Relaxed point defects in ReGe2 (C2/m)

Each is one defect in a periodic cell, named by the atoms that it adds and removes. Nearby atoms may have rearranged, and its site needn't be the most stable one. Unless it was free, the lattice is the bulk crystal's, which may come from another functional.

Ga in place of one Re atom (GaGe48Re23), relaxed in LDA:
72
Lattice="0 9.4612 0 -7.9951 -4.7306 6.5701 18.0031 18.9224 0.0005" pbc="T T T"
Ge 3.193 6.287 0.742
Ge 3.277 9.461 0.724
Ge 3.193 12.635 0.742
Ge 12.2 15.763 0.749
Ge 12.208 18.922 0.747
Ge 16.665 20.613 0.691
Ge 12.2 22.082 0.749
Ge 16.665 26.693 0.691
Ge 7.709 11.044 0.766
Ge 7.704 14.192 0.768
Ge 7.709 17.34 0.766
Ge 16.679 23.653 0.75
Re 5.2 7.872 1.25
Ga 0.758 9.461 1.243
Re 5.2 11.051 1.25
Re 14.186 17.332 1.247
Re 9.695 18.922 1.239
Re 14.186 20.513 1.247
Re 14.185 23.653 1.25
Re 0.686 3.198 1.267
Re 0.686 6.263 1.267
Re 9.685 12.624 1.263
Re 5.19 14.192 1.251
Re 9.685 15.76 1.263
Ge -2.944 0 2.989
Ge -2.968 3.154 3.038
Ge -2.968 6.308 3.038
Ge 6.072 9.461 3.014
Ge 6.068 12.632 3.037
Ge 10.586 14.192 3.023
Ge 6.068 15.751 3.037
Ge 10.561 17.349 3.006
Ge 10.561 20.496 3.006
Ge 1.561 4.731 3.08
Ge 1.539 7.753 3.102
Ge 1.539 11.17 3.102
Ge 3.971 7.903 3.533
Ge 3.971 11.02 3.533
Ge 3.962 14.192 3.537
Ge 12.949 17.359 3.53
Ge 8.445 18.922 3.515
Ge 12.949 20.486 3.53
Ge 12.962 23.653 3.543
Ge -0.595 3.177 3.559
Ge -0.595 6.284 3.559
Ge -0.583 9.461 3.643
Ge 8.467 12.633 3.574
Ge 8.467 15.751 3.574
Re -4.161 0 5.291
Re -4.197 3.143 5.327
Re 0.294 4.731 5.345
Re -4.197 6.318 5.327
Re 0.319 7.879 5.323
Re 4.816 9.461 5.317
Re 0.319 11.043 5.323
Re 4.817 12.62 5.32
Re 4.817 15.764 5.32
Re 9.319 17.383 5.293
Re 9.319 20.462 5.293
Re 9.4 14.192 5.43
Ge -6.704 -3.054 5.696
Ge -6.704 3.054 5.696
Ge -6.675 0 5.812
Ge -2.198 1.574 5.822
Ge -2.217 4.731 5.814
Ge 2.3 6.311 5.827
Ge -2.198 7.887 5.822
Ge 2.304 9.461 5.836
Ge 6.801 11.032 5.799
Ge 2.3 12.611 5.827
Ge 6.801 17.352 5.799
Ge 6.828 14.192 5.857

Ga in place of one Ge atom (GaGe47Re24), relaxed in LDA:
72
Lattice="0 9.4612 0 -7.9951 -4.7306 6.5701 18.0031 18.9224 0.0005" pbc="T T T"
Ge 16.694 20.503 0.745
Ge 16.694 26.803 0.745
Ge 3.211 6.327 0.761
Ga 3.183 9.461 0.824
Ge 7.714 11.038 0.759
Ge 3.211 12.596 0.761
Ge 7.71 14.192 0.759
Ge 12.21 15.767 0.756
Ge 7.714 17.346 0.759
Ge 12.21 18.922 0.759
Ge 12.21 22.078 0.756
Ge 16.706 23.653 0.755
Re 0.684 3.152 1.243
Re 0.684 6.309 1.243
Re 5.21 7.873 1.244
Re 5.21 11.05 1.244
Re 9.695 12.616 1.241
Re 5.189 14.192 1.244
Re 9.695 15.768 1.241
Re 14.187 17.343 1.248
Re 9.695 18.922 1.242
Re 14.187 20.502 1.248
Re 14.192 23.653 1.244
Re 0.633 9.461 1.256
Ge -2.954 0 3.032
Ge -2.945 3.154 3.029
Ge 1.555 4.731 3.024
Ge -2.945 6.308 3.029
Ge 1.556 7.896 3.014
Ge 6.062 9.461 3.016
Ge 1.556 11.026 3.014
Ge 6.062 12.619 3.03
Ge 10.564 14.192 3.025
Ge 6.062 15.765 3.03
Ge 10.558 17.345 3.027
Ge 10.558 20.5 3.027
Ge -0.546 3.154 3.542
Ge -0.546 6.307 3.542
Ge 3.958 7.885 3.532
Ge -0.559 9.461 3.549
Ge 3.958 11.037 3.532
Ge 8.457 12.616 3.539
Ge 3.951 14.192 3.54
Ge 8.457 15.768 3.539
Ge 12.953 17.342 3.548
Ge 8.454 18.922 3.541
Ge 12.953 20.503 3.548
Ge 12.96 23.653 3.551
Re -4.188 0 5.334
Re -4.18 3.151 5.328
Re 0.317 4.731 5.326
Re -4.18 6.311 5.328
Re 0.32 7.885 5.324
Re 4.818 9.461 5.32
Re 0.32 11.037 5.324
Re 4.818 12.615 5.324
Re 9.318 14.192 5.319
Re 4.818 15.769 5.324
Re 9.32 17.345 5.325
Re 9.32 20.5 5.325
Ge -6.696 -3.168 5.824
Ge -6.702 0 5.813
Ge -2.198 1.57 5.809
Ge -6.696 3.168 5.824
Ge -2.214 4.731 5.826
Ge 2.302 6.307 5.808
Ge -2.198 7.892 5.809
Ge 2.302 9.461 5.805
Ge 6.8 11.038 5.809
Ge 2.302 12.615 5.808
Ge 6.798 14.192 5.815
Ge 6.8 17.346 5.809
